Relaxed crystal structures

Y6Bi17CrO36 (P1), relaxed in r2SCAN:
{"group": "P1", "cell": {"a": 10.33, "b": 10.142, "c": 11.395, "alpha": 90.93, "beta": 91.95, "gamma": 58.53}, "sites": [["Y", "1a", 0, 0, 0], ["Y", "1a", -0.0132, -0.0093, 0.4989], ["Y", "1a", 0.6859, 0.68, 0.3396], ["Y", "1a", 0.6576, 0.6836, 0.8298], ["Y", "1a", 0.3344, 0.336, 0.6756], ["Y", "1a", 0.3306, 0.3098, 0.1775], ["Cr", "1a", 0.7218, 0.8869, 0.5391], ["Bi", "1a", 0.3432, 0.0903, 0.47], ["Bi", "1a", 0.4151, 0.679, 0.5377], ["Bi", "1a", 0.6066, 0.2648, 0.4687], ["Bi", "1a", 0.8939, 0.3884, 0.5491], ["Bi", "1a", 0.1017, 0.5932, 0.4572], ["Bi", "1a", 0.331, 0.5542, 0.8992], ["Bi", "1a", 0.9192, 0.7957, 0.7814], ["Bi", "1a", 0.1026, 0.3267, 0.9008], ["Bi", "1a", 0.2627, 0.9225, 0.7771], ["Bi", "1a", 0.5734, 0.0795, 0.8994], ["Bi", "1a", 0.7835, 0.2918, 0.7974], ["Bi", "1a", 0.021, 0.2249, 0.2323], ["Bi", "1a", 0.6535, 0.4535, 0.1184], ["Bi", "1a", 0.736, 0.0374, 0.221], ["Bi", "1a", 0.9196, 0.6552, 0.0996], ["Bi", "1a", 0.2174, 0.7152, 0.2084], ["Bi", "1a", 0.4069, 0.9241, 0.107], ["O", "1a", 0.4016, 0.4762, 0.5577], ["O", "1a", 0.6735, 0.5163, 0.4709], ["O", "1a", 0.1872, 0.3604, 0.5169], ["O", "1a", 0.8608, 0.6755, 0.4671], ["O", "1a", 0.5162, 0.1356, 0.5565], ["O", "1a", 0.5552, 0.8739, 0.4556], ["O", "1a", -0.0461, 0.1935, 0.3955], ["O", "1a", 0.8903, 0.8945, 0.6132], ["O", "1a", 0.7613, 0.0051, 0.4136], ["O", "1a", 0.1967, 0.8704, 0.603], ["O", "1a", 0.1219, 0.8218, 0.3629], ["O", "1a", 0.8716, 0.2041, 0.6213], ["O", "1a", 0.0101, 0.1717, 0.8795], ["O", "1a", 0.2725, 0.1979, 0.7843], ["O", "1a", 0.8062, 0.0279, 0.882], ["O", "1a", 0.4972, 0.3023, 0.8295], ["O", "1a", 0.156, 0.8246, 0.8717], ["O", "1a", 0.184, 0.538, 0.7791], ["O", "1a", 0.7082, 0.8198, 0.7013], ["O", "1a", 0.717, 0.4876, 0.9568], ["O", "1a", 0.4657, 0.6951, 0.717], ["O", "1a", 0.7888, 0.758, 0.9455], ["O", "1a", 0.8245, 0.4656, 0.7341], ["O", "1a", 0.4427, 0.8401, 0.9311], ["O", "1a", 0.7392, 0.8143, 0.2081], ["O", "1a", 0.9971, 0.819, 0.1141], ["O", "1a", 0.5149, 0.6954, 0.1974], ["O", "1a", 0.1931, 0.9382, 0.1314], ["O", "1a", 0.8269, 0.4697, 0.2153], ["O", "1a", 0.863, 0.1907, 0.1295], ["O", "1a", 0.2439, 0.4989, 0.04], ["O", "1a", 0.3286, 0.1363, 0.2947], ["O", "1a", 0.2228, 0.2096, 0.0537], ["O", "1a", 0.5309, 0.2753, 0.2927], ["O", "1a", 0.5475, 0.1445, 0.078], ["O", "1a", 0.1492, 0.5288, 0.278]]}

Y6Bi17CoO36 (P1), relaxed in r2SCAN:
{"group": "P1", "cell": {"a": 10.358, "b": 10.326, "c": 11.239, "alpha": 89.66, "beta": 90.41, "gamma": 59.23}, "sites": [["Y", "1a", 0, 0, 0], ["Y", "1a", 0.0039, -0.0145, 0.4863], ["Y", "1a", 0.6915, 0.6702, 0.3259], ["Y", "1a", 0.6756, 0.6616, 0.8262], ["Y", "1a", 0.3356, 0.3516, 0.6604], ["Y", "1a", 0.3511, 0.3355, 0.1591], ["Co", "1a", 0.7669, 0.8172, 0.5368], ["Bi", "1a", 0.3739, 0.0966, 0.4507], ["Bi", "1a", 0.3956, 0.7078, 0.5448], ["Bi", "1a", 0.6234, 0.2788, 0.4442], ["Bi", "1a", 0.911, 0.3745, 0.5278], ["Bi", "1a", 0.1167, 0.5762, 0.438], ["Bi", "1a", 0.4037, 0.5483, 0.8773], ["Bi", "1a", 0.9495, 0.7589, 0.7778], ["Bi", "1a", 0.0829, 0.3668, 0.8588], ["Bi", "1a", 0.2688, 0.9388, 0.7929], ["Bi", "1a", 0.5678, 0.0783, 0.863], ["Bi", "1a", 0.7973, 0.2587, 0.7772], ["Bi", "1a", 0.037, 0.2247, 0.21], ["Bi", "1a", 0.6267, 0.4547, 0.1334], ["Bi", "1a", 0.7497, 0.0265, 0.1947], ["Bi", "1a", 0.9616, 0.6137, 0.1089], ["Bi", "1a", 0.2412, 0.7619, 0.2066], ["Bi", "1a", 0.4665, 0.938, 0.1109], ["O", "1a", 0.3667, 0.5248, 0.568], ["O", "1a", 0.7038, 0.4822, 0.436], ["O", "1a", 0.1985, 0.3512, 0.497], ["O", "1a", 0.8848, 0.6267, 0.4464], ["O", "1a", 0.5053, 0.1735, 0.5334], ["O", "1a", 0.5952, 0.8667, 0.4552], ["O", "1a", 0.0047, 0.1807, 0.3861], ["O", "1a", 0.9286, 0.8363, 0.5723], ["O", "1a", 0.7899, 0.0533, 0.3782], ["O", "1a", 0.1934, 0.8919, 0.6234], ["O", "1a", 0.2011, 0.8073, 0.3878], ["O", "1a", 0.8612, 0.1932, 0.5953], ["O", "1a", 0.0217, 0.1333, 0.8498], ["O", "1a", 0.2952, 0.2059, 0.7841], ["O", "1a", 0.8028, 0.0121, 0.9129], ["O", "1a", 0.5065, 0.3112, 0.8059], ["O", "1a", 0.2064, 0.819, 0.9121], ["O", "1a", 0.1158, 0.5216, 0.7436], ["O", "1a", 0.7459, 0.7869, 0.7031], ["O", "1a", 0.6217, 0.5063, 0.9335], ["O", "1a", 0.463, 0.705, 0.7329], ["O", "1a", 0.8852, 0.6388, 0.9133], ["O", "1a", 0.8199, 0.4447, 0.7226], ["O", "1a", 0.5225, 0.865, 0.9311], ["O", "1a", 0.6951, 0.8406, 0.1905], ["O", "1a", 0.978, 0.8658, 0.1562], ["O", "1a", 0.496, 0.7002, 0.2121], ["O", "1a", 0.1774, 0.9846, 0.1454], ["O", "1a", 0.8524, 0.5031, 0.1902], ["O", "1a", 0.8666, 0.2034, 0.1222], ["O", "1a", 0.4108, 0.4883, 0.0612], ["O", "1a", 0.3904, 0.1417, 0.2754], ["O", "1a", 0.1534, 0.4042, 0.0327], ["O", "1a", 0.5374, 0.3381, 0.2668], ["O", "1a", 0.4931, 0.1322, 0.0404], ["O", "1a", 0.1566, 0.5198, 0.2565]]}

Y6Bi17NbO36 (P1), relaxed in r2SCAN:
{"group": "P1", "cell": {"a": 10.233, "b": 9.866, "c": 11.5, "alpha": 91.57, "beta": 92.37, "gamma": 61.09}, "sites": [["Y", "1a", 0, 0, 0], ["Y", "1a", -0.0138, -0.0037, 0.4954], ["Y", "1a", 0.6597, 0.7104, 0.3437], ["Y", "1a", 0.6451, 0.6709, 0.8456], ["Y", "1a", 0.3598, 0.3204, 0.6879], ["Y", "1a", 0.3813, 0.3123, 0.1766], ["Nb", "1a", 0.7062, 0.906, 0.5737], ["Bi", "1a", 0.3014, 0.0868, 0.4464], ["Bi", "1a", 0.4075, 0.67, 0.5611], ["Bi", "1a", 0.5982, 0.2726, 0.4761], ["Bi", "1a", 0.8544, 0.4378, 0.5503], ["Bi", "1a", 0.106, 0.5592, 0.4332], ["Bi", "1a", 0.345, 0.5738, 0.9038], ["Bi", "1a", 0.9417, 0.7766, 0.7971], ["Bi", "1a", 0.1144, 0.3436, 0.8959], ["Bi", "1a", 0.2387, 0.9665, 0.7829], ["Bi", "1a", 0.5818, 0.0659, 0.9159], ["Bi", "1a", 0.7673, 0.2738, 0.7885], ["Bi", "1a", 0.0594, 0.2319, 0.2124], ["Bi", "1a", 0.6641, 0.4185, 0.1132], ["Bi", "1a", 0.7736, 0.0332, 0.2339], ["Bi", "1a", 0.9091, 0.653, 0.1187], ["Bi", "1a", 0.2206, 0.7275, 0.2262], ["Bi", "1a", 0.4159, 0.9244, 0.1126], ["O", "1a", 0.4583, 0.4699, 0.6477], ["O", "1a", 0.6331, 0.5542, 0.478], ["O", "1a", 0.2765, 0.2988, 0.5106], ["O", "1a", 0.8156, 0.7023, 0.4973], ["O", "1a", 0.5738, 0.1239, 0.6217], ["O", "1a", 0.5439, 0.9215, 0.4632], ["O", "1a", 0.0476, 0.1314, 0.3653], ["O", "1a", 0.8988, 0.8987, 0.6329], ["O", "1a", 0.7511, 0.028, 0.4361], ["O", "1a", 0.1703, 0.9621, 0.6128], ["O", "1a", 0.068, 0.8005, 0.3714], ["O", "1a", 0.812, 0.2418, 0.5539], ["O", "1a", -0.0013, 0.1568, 0.8574], ["O", "1a", 0.2559, 0.1892, 0.7689], ["O", "1a", 0.8113, 0.0057, 0.8852], ["O", "1a", 0.5132, 0.2861, 0.8557], ["O", "1a", 0.136, 0.8088, 0.8709], ["O", "1a", 0.1939, 0.495, 0.8213], ["O", "1a", 0.6958, 0.8262, 0.7191], ["O", "1a", 0.7073, 0.4405, 0.9316], ["O", "1a", 0.4513, 0.7526, 0.7172], ["O", "1a", 0.7985, 0.7234, 0.956], ["O", "1a", 0.7955, 0.4734, 0.7241], ["O", "1a", 0.458, 0.7604, 0.9749], ["O", "1a", 0.7317, 0.8275, 0.2142], ["O", "1a", 0.999, 0.8164, 0.1118], ["O", "1a", 0.444, 0.7804, 0.2542], ["O", "1a", 0.1767, 1.0077, 0.115], ["O", "1a", 0.7758, 0.5216, 0.2022], ["O", "1a", 0.8633, 0.1995, 0.1213], ["O", "1a", 0.3123, 0.5307, 0.0743], ["O", "1a", 0.3064, 0.1615, 0.2745], ["O", "1a", 0.2702, 0.2427, 0.0298], ["O", "1a", 0.5964, 0.2678, 0.2798], ["O", "1a", 0.5978, 0.1302, 0.0881], ["O", "1a", 0.2855, 0.508, 0.3089]]}

Y6Bi17CrO36 (P1), relaxed in r2SCANh:
{"group": "P1", "cell": {"a": 10.344, "b": 10.145, "c": 11.345, "alpha": 90.98, "beta": 92.01, "gamma": 58.39}, "sites": [["Y", "1a", 0, 0, 0], ["Y", "1a", -0.0148, -0.0094, 0.5], ["Y", "1a", 0.6866, 0.6803, 0.3402], ["Y", "1a", 0.6559, 0.685, 0.8302], ["Y", "1a", 0.3343, 0.3366, 0.6765], ["Y", "1a", 0.3298, 0.3091, 0.1791], ["Cr", "1a", 0.7199, 0.889, 0.5399], ["Bi", "1a", 0.3445, 0.09, 0.471], ["Bi", "1a", 0.4146, 0.6772, 0.5376], ["Bi", "1a", 0.6071, 0.2631, 0.4699], ["Bi", "1a", 0.8934, 0.3884, 0.5496], ["Bi", "1a", 0.1009, 0.5934, 0.4585], ["Bi", "1a", 0.3291, 0.5534, 0.9013], ["Bi", "1a", 0.9154, 0.7983, 0.7817], ["Bi", "1a", 0.104, 0.326, 0.9031], ["Bi", "1a", 0.2613, 0.9204, 0.7754], ["Bi", "1a", 0.572, 0.0816, 0.9011], ["Bi", "1a", 0.7857, 0.2924, 0.7981], ["Bi", "1a", 0.0174, 0.2253, 0.2345], ["Bi", "1a", 0.6529, 0.4551, 0.1187], ["Bi", "1a", 0.7357, 0.0368, 0.222], ["Bi", "1a", 0.9194, 0.6558, 0.0992], ["Bi", "1a", 0.2156, 0.7159, 0.2088], ["Bi", "1a", 0.405, 0.9241, 0.1062], ["O", "1a", 0.4043, 0.4741, 0.5573], ["O", "1a", 0.6738, 0.5171, 0.4725], ["O", "1a", 0.1882, 0.362, 0.5166], ["O", "1a", 0.8614, 0.6768, 0.4678], ["O", "1a", 0.5155, 0.136, 0.5562], ["O", "1a", 0.5549, 0.8746, 0.4558], ["O", "1a", -0.0529, 0.1953, 0.3961], ["O", "1a", 0.8806, 0.9063, 0.617], ["O", "1a", 0.7603, 0.004, 0.4135], ["O", "1a", 0.1952, 0.8626, 0.6034], ["O", "1a", 0.1165, 0.8276, 0.3596], ["O", "1a", 0.8785, 0.2029, 0.6242], ["O", "1a", 0.0098, 0.1732, 0.8809], ["O", "1a", 0.2729, 0.2, 0.7864], ["O", "1a", 0.8052, 0.0261, 0.8838], ["O", "1a", 0.496, 0.3032, 0.8321], ["O", "1a", 0.1559, 0.8256, 0.8713], ["O", "1a", 0.1859, 0.5398, 0.7778], ["O", "1a", 0.7077, 0.8196, 0.7019], ["O", "1a", 0.7172, 0.4894, 0.9581], ["O", "1a", 0.4648, 0.6958, 0.7161], ["O", "1a", 0.7883, 0.7582, 0.946], ["O", "1a", 0.8214, 0.467, 0.7338], ["O", "1a", 0.4396, 0.8414, 0.9301], ["O", "1a", 0.7408, 0.8149, 0.2087], ["O", "1a", 0.999, 0.8163, 0.1124], ["O", "1a", 0.5183, 0.6949, 0.1959], ["O", "1a", 0.1947, 0.9346, 0.1303], ["O", "1a", 0.8265, 0.4678, 0.2174], ["O", "1a", 0.864, 0.1914, 0.1293], ["O", "1a", 0.2394, 0.4953, 0.038], ["O", "1a", 0.3296, 0.1354, 0.2963], ["O", "1a", 0.2241, 0.2072, 0.0547], ["O", "1a", 0.5309, 0.2728, 0.2951], ["O", "1a", 0.5466, 0.1455, 0.0796], ["O", "1a", 0.1493, 0.5304, 0.2797]]}

Y6Bi17NiO36 (P1), relaxed in r2SCAN:
{"group": "P1", "cell": {"a": 10.023, "b": 10.381, "c": 11.421, "alpha": 89.2, "beta": 89.98, "gamma": 59.43}, "sites": [["Y", "1a", 0, 0, 0], ["Y", "1a", 0, -0.0101, 0.4961], ["Y", "1a", 0.6799, 0.6621, 0.3264], ["Y", "1a", 0.6986, 0.6479, 0.8243], ["Y", "1a", 0.3308, 0.353, 0.6661], ["Y", "1a", 0.3104, 0.3379, 0.1649], ["Ni", "1a", 0.7434, 0.8094, 0.5352], ["Bi", "1a", 0.3439, 0.0986, 0.4712], ["Bi", "1a", 0.4138, 0.6902, 0.547], ["Bi", "1a", 0.6096, 0.2985, 0.4477], ["Bi", "1a", 0.9115, 0.3955, 0.5384], ["Bi", "1a", 0.1082, 0.5985, 0.4505], ["Bi", "1a", 0.3347, 0.564, 0.8955], ["Bi", "1a", 0.9437, 0.7975, 0.7589], ["Bi", "1a", 0.0793, 0.3253, 0.9008], ["Bi", "1a", 0.2822, 0.9135, 0.7877], ["Bi", "1a", 0.5471, 0.0938, 0.8796], ["Bi", "1a", 0.7799, 0.2474, 0.7777], ["Bi", "1a", 0.0742, 0.1841, 0.2404], ["Bi", "1a", 0.6768, 0.4335, 0.1004], ["Bi", "1a", 0.7069, 0.0833, 0.2048], ["Bi", "1a", 0.9367, 0.6576, 0.0879], ["Bi", "1a", 0.2227, 0.7363, 0.208], ["Bi", "1a", 0.4626, 0.8941, 0.1085], ["O", "1a", 0.3787, 0.5084, 0.5574], ["O", "1a", 0.64, 0.5426, 0.4764], ["O", "1a", 0.1592, 0.3475, 0.5469], ["O", "1a", 0.8722, 0.6141, 0.4598], ["O", "1a", 0.4899, 0.1953, 0.5234], ["O", "1a", 0.5795, 0.8755, 0.4343], ["O", "1a", 0.1141, 0.1047, 0.4234], ["O", "1a", 0.9144, 0.8302, 0.5395], ["O", "1a", 0.8129, 0.1054, 0.3609], ["O", "1a", 0.1579, 0.8893, 0.6506], ["O", "1a", 0.1555, 0.7851, 0.3828], ["O", "1a", 0.8211, 0.1885, 0.6024], ["O", "1a", 0.0505, 0.1373, 0.8738], ["O", "1a", 0.3112, 0.2036, 0.8103], ["O", "1a", 0.8351, 0.0262, 0.8503], ["O", "1a", 0.5375, 0.2807, 0.7905], ["O", "1a", 0.1886, 0.808, 0.8996], ["O", "1a", 0.1838, 0.5554, 0.7752], ["O", "1a", 0.7272, 0.8022, 0.6955], ["O", "1a", 0.7967, 0.4564, 0.9593], ["O", "1a", 0.4793, 0.6847, 0.7274], ["O", "1a", 0.8597, 0.7227, 0.9089], ["O", "1a", 0.8621, 0.4501, 0.7132], ["O", "1a", 0.5042, 0.7862, 0.9494], ["O", "1a", 0.7045, 0.7899, 0.1675], ["O", "1a", 0.9731, 0.8402, 0.1183], ["O", "1a", 0.4698, 0.7224, 0.2173], ["O", "1a", 0.1669, 0.9656, 0.1506], ["O", "1a", 0.8104, 0.4489, 0.2296], ["O", "1a", 0.8135, 0.187, 0.1034], ["O", "1a", 0.2237, 0.5313, 0.0358], ["O", "1a", 0.302, 0.1684, 0.2927], ["O", "1a", 0.1617, 0.2621, 0.0754], ["O", "1a", 0.5236, 0.3027, 0.2618], ["O", "1a", 0.508, 0.1879, 0.0445], ["O", "1a", 0.139, 0.5436, 0.2704]]}

Y6Bi17NiO36 (P1), relaxed in r2SCAN:
{"group": "P1", "cell": {"a": 10.204, "b": 10.45, "c": 11.247, "alpha": 88.37, "beta": 88.81, "gamma": 58.78}, "sites": [["Y", "1a", 0, 0, 0], ["Y", "1a", -0.0184, -0.0342, 0.5084], ["Y", "1a", 0.6778, 0.6679, 0.3297], ["Y", "1a", 0.6754, 0.6587, 0.8183], ["Y", "1a", 0.3451, 0.3474, 0.6583], ["Y", "1a", 0.3612, 0.3247, 0.1628], ["Ni", "1a", 0.7646, 0.8137, 0.5386], ["Bi", "1a", 0.3827, 0.0831, 0.4546], ["Bi", "1a", 0.3885, 0.7104, 0.543], ["Bi", "1a", 0.6361, 0.3054, 0.4413], ["Bi", "1a", 0.9225, 0.3915, 0.5365], ["Bi", "1a", 0.1098, 0.5826, 0.4398], ["Bi", "1a", 0.389, 0.5623, 0.8721], ["Bi", "1a", 0.9602, 0.7424, 0.7863], ["Bi", "1a", 0.0835, 0.3588, 0.8665], ["Bi", "1a", 0.268, 0.9443, 0.7879], ["Bi", "1a", 0.5632, 0.076, 0.8559], ["Bi", "1a", 0.7847, 0.2447, 0.7867], ["Bi", "1a", -0.0009, 0.2113, 0.2321], ["Bi", "1a", 0.6169, 0.4609, 0.1241], ["Bi", "1a", 0.7498, -0.0059, 0.2359], ["Bi", "1a", 0.9704, 0.5872, 0.1167], ["Bi", "1a", 0.2331, 0.7674, 0.2157], ["Bi", "1a", 0.463, 0.941, 0.1059], ["O", "1a", 0.3595, 0.5239, 0.55], ["O", "1a", 0.6862, 0.4846, 0.4466], ["O", "1a", 0.1668, 0.375, 0.5242], ["O", "1a", 0.8732, 0.6106, 0.4645], ["O", "1a", 0.502, 0.1613, 0.5385], ["O", "1a", 0.5816, 0.856, 0.4632], ["O", "1a", -0.1263, 0.1558, 0.3587], ["O", "1a", 0.9733, 0.7744, 0.5971], ["O", "1a", 0.8326, -0.1024, 0.4069], ["O", "1a", 0.1844, 0.8888, 0.6304], ["O", "1a", 0.1856, 0.8313, 0.3923], ["O", "1a", 0.8341, 0.1715, 0.6104], ["O", "1a", 0.046, 0.119, 0.8483], ["O", "1a", 0.3149, 0.198, 0.7936], ["O", "1a", 0.8115, 0.0465, 0.8782], ["O", "1a", 0.5298, 0.3012, 0.7908], ["O", "1a", 0.2239, 0.8133, 0.9168], ["O", "1a", 0.1413, 0.5105, 0.7704], ["O", "1a", 0.7391, 0.8027, 0.7043], ["O", "1a", 0.6074, 0.5197, 0.9282], ["O", "1a", 0.4693, 0.6829, 0.7246], ["O", "1a", 0.8855, 0.6113, 0.9161], ["O", "1a", 0.8509, 0.4629, 0.7049], ["O", "1a", 0.5281, 0.8632, 0.9285], ["O", "1a", 0.6889, 0.8281, 0.1918], ["O", "1a", 0.9613, 0.8678, 0.1453], ["O", "1a", 0.4807, 0.7077, 0.2183], ["O", "1a", 0.1623, 0.988, 0.1519], ["O", "1a", 0.8517, 0.4918, 0.2072], ["O", "1a", 0.8608, 0.2206, 0.0959], ["O", "1a", 0.4012, 0.4886, 0.0577], ["O", "1a", 0.4205, 0.1245, 0.2808], ["O", "1a", 0.1541, 0.3746, 0.046], ["O", "1a", 0.5376, 0.3517, 0.2657], ["O", "1a", 0.5078, 0.1219, 0.0409], ["O", "1a", 0.1547, 0.4954, 0.2602]]}

Y6Bi17FeO36 (P1), relaxed in r2SCAN:
{"group": "P1", "cell": {"a": 10.046, "b": 10.376, "c": 11.404, "alpha": 89.33, "beta": 90.07, "gamma": 59.64}, "sites": [["Y", "1a", 0, 0, 0], ["Y", "1a", 0.0005, -0.0059, 0.4976], ["Y", "1a", 0.6743, 0.6674, 0.3289], ["Y", "1a", 0.696, 0.6485, 0.8295], ["Y", "1a", 0.3345, 0.3519, 0.6662], ["Y", "1a", 0.3114, 0.3391, 0.1661], ["Fe", "1a", 0.7332, 0.8235, 0.54], ["Bi", "1a", 0.3401, 0.1028, 0.469], ["Bi", "1a", 0.4083, 0.692, 0.548], ["Bi", "1a", 0.6088, 0.2968, 0.446], ["Bi", "1a", 0.8978, 0.4022, 0.539], ["Bi", "1a", 0.1069, 0.5935, 0.456], ["Bi", "1a", 0.3322, 0.5643, 0.8994], ["Bi", "1a", 0.9387, 0.8004, 0.7608], ["Bi", "1a", 0.0816, 0.3264, 0.9005], ["Bi", "1a", 0.2861, 0.9102, 0.7904], ["Bi", "1a", 0.5476, 0.0975, 0.8794], ["Bi", "1a", 0.7842, 0.2518, 0.7808], ["Bi", "1a", 0.0724, 0.1887, 0.2388], ["Bi", "1a", 0.6765, 0.4326, 0.1023], ["Bi", "1a", 0.7084, 0.0815, 0.2038], ["Bi", "1a", 0.9347, 0.6603, 0.0912], ["Bi", "1a", 0.223, 0.7422, 0.2133], ["Bi", "1a", 0.4602, 0.8974, 0.1101], ["O", "1a", 0.3711, 0.5099, 0.5499], ["O", "1a", 0.6433, 0.5414, 0.4813], ["O", "1a", 0.1592, 0.3689, 0.5368], ["O", "1a", 0.8613, 0.6292, 0.4635], ["O", "1a", 0.4958, 0.1894, 0.5244], ["O", "1a", 0.5658, 0.8822, 0.4372], ["O", "1a", 0.105, 0.1196, 0.4233], ["O", "1a", 0.8938, 0.8608, 0.5566], ["O", "1a", 0.8116, 0.1042, 0.3618], ["O", "1a", 0.1682, 0.8872, 0.6468], ["O", "1a", 0.1596, 0.7953, 0.3859], ["O", "1a", 0.8312, 0.2013, 0.6033], ["O", "1a", 0.0476, 0.1404, 0.8734], ["O", "1a", 0.311, 0.2036, 0.8089], ["O", "1a", 0.8353, 0.0267, 0.8491], ["O", "1a", 0.5394, 0.2821, 0.7894], ["O", "1a", 0.187, 0.8088, 0.8999], ["O", "1a", 0.1899, 0.5511, 0.7753], ["O", "1a", 0.72, 0.8048, 0.7031], ["O", "1a", 0.7976, 0.455, 0.9625], ["O", "1a", 0.4759, 0.6833, 0.7301], ["O", "1a", 0.856, 0.7215, 0.9154], ["O", "1a", 0.856, 0.4526, 0.7159], ["O", "1a", 0.5011, 0.7836, 0.9533], ["O", "1a", 0.7001, 0.7925, 0.1705], ["O", "1a", 0.968, 0.8451, 0.1203], ["O", "1a", 0.4632, 0.7289, 0.2218], ["O", "1a", 0.1656, 0.9689, 0.1506], ["O", "1a", 0.8048, 0.4527, 0.2338], ["O", "1a", 0.8147, 0.1871, 0.1046], ["O", "1a", 0.2157, 0.5334, 0.0373], ["O", "1a", 0.3044, 0.1648, 0.2893], ["O", "1a", 0.1649, 0.2619, 0.0739], ["O", "1a", 0.5254, 0.3017, 0.2631], ["O", "1a", 0.5089, 0.1938, 0.0439], ["O", "1a", 0.1513, 0.5332, 0.2802]]}

Y6Bi17TiO36 (P1), relaxed in r2SCAN:
{"group": "P1", "cell": {"a": 10.406, "b": 10.015, "c": 11.434, "alpha": 91.15, "beta": 91.57, "gamma": 59.5}, "sites": [["Y", "1a", 0, 0, 0], ["Y", "1a", -0.0134, -0.0092, 0.4989], ["Y", "1a", 0.6638, 0.7053, 0.3449], ["Y", "1a", 0.6493, 0.6789, 0.8369], ["Y", "1a", 0.3639, 0.3145, 0.6901], ["Y", "1a", 0.364, 0.3003, 0.1634], ["Ti", "1a", 0.7165, 0.9007, 0.5727], ["Bi", "1a", 0.3214, 0.0965, 0.4528], ["Bi", "1a", 0.4033, 0.6771, 0.5522], ["Bi", "1a", 0.5808, 0.2625, 0.4778], ["Bi", "1a", 0.872, 0.4098, 0.5516], ["Bi", "1a", 0.0743, 0.5782, 0.4371], ["Bi", "1a", 0.3534, 0.5555, 0.8927], ["Bi", "1a", 0.9451, 0.7784, 0.7926], ["Bi", "1a", 0.1052, 0.3402, 0.8837], ["Bi", "1a", 0.2528, 0.939, 0.7808], ["Bi", "1a", 0.5905, 0.0613, 0.9083], ["Bi", "1a", 0.779, 0.2774, 0.7906], ["Bi", "1a", 0.0522, 0.2178, 0.2162], ["Bi", "1a", 0.6651, 0.4357, 0.1182], ["Bi", "1a", 0.7567, 0.0359, 0.2346], ["Bi", "1a", 0.9041, 0.6523, 0.1109], ["Bi", "1a", 0.2128, 0.7056, 0.215], ["Bi", "1a", 0.4111, 0.9224, 0.1066], ["O", "1a", 0.4031, 0.5018, 0.6426], ["O", "1a", 0.6633, 0.533, 0.4724], ["O", "1a", 0.348, 0.2879, 0.4904], ["O", "1a", 0.8285, 0.7096, 0.4801], ["O", "1a", 0.5865, 0.113, 0.6266], ["O", "1a", 0.5455, 0.9167, 0.4633], ["O", "1a", 0.0247, 0.1336, 0.3703], ["O", "1a", 0.9072, 0.8824, 0.6275], ["O", "1a", 0.7555, 0.0296, 0.4362], ["O", "1a", 0.1944, 0.8933, 0.6044], ["O", "1a", 0.0699, 0.7828, 0.3801], ["O", "1a", 0.8472, 0.2202, 0.5941], ["O", "1a", -0.0003, 0.1643, 0.8657], ["O", "1a", 0.2374, 0.204, 0.746], ["O", "1a", 0.8159, 0.0079, 0.8828], ["O", "1a", 0.5045, 0.2919, 0.853], ["O", "1a", 0.1408, 0.8183, 0.8619], ["O", "1a", 0.1944, 0.4963, 0.8225], ["O", "1a", 0.7139, 0.8151, 0.713], ["O", "1a", 0.6977, 0.4662, 0.9417], ["O", "1a", 0.4645, 0.7421, 0.7075], ["O", "1a", 0.7782, 0.7461, 0.9589], ["O", "1a", 0.8059, 0.4696, 0.7279], ["O", "1a", 0.4347, 0.8076, 0.9408], ["O", "1a", 0.7386, 0.825, 0.2185], ["O", "1a", 1.0087, 0.8088, 0.1093], ["O", "1a", 0.4767, 0.7399, 0.2249], ["O", "1a", 0.1766, 0.9922, 0.1202], ["O", "1a", 0.7974, 0.5162, 0.2001], ["O", "1a", 0.86, 0.2028, 0.1216], ["O", "1a", 0.329, 0.5167, 0.0694], ["O", "1a", 0.307, 0.1407, 0.273], ["O", "1a", 0.2604, 0.2301, 0.0178], ["O", "1a", 0.5536, 0.2443, 0.2888], ["O", "1a", 0.5912, 0.1255, 0.0815], ["O", "1a", 0.2014, 0.5081, 0.2671]]}
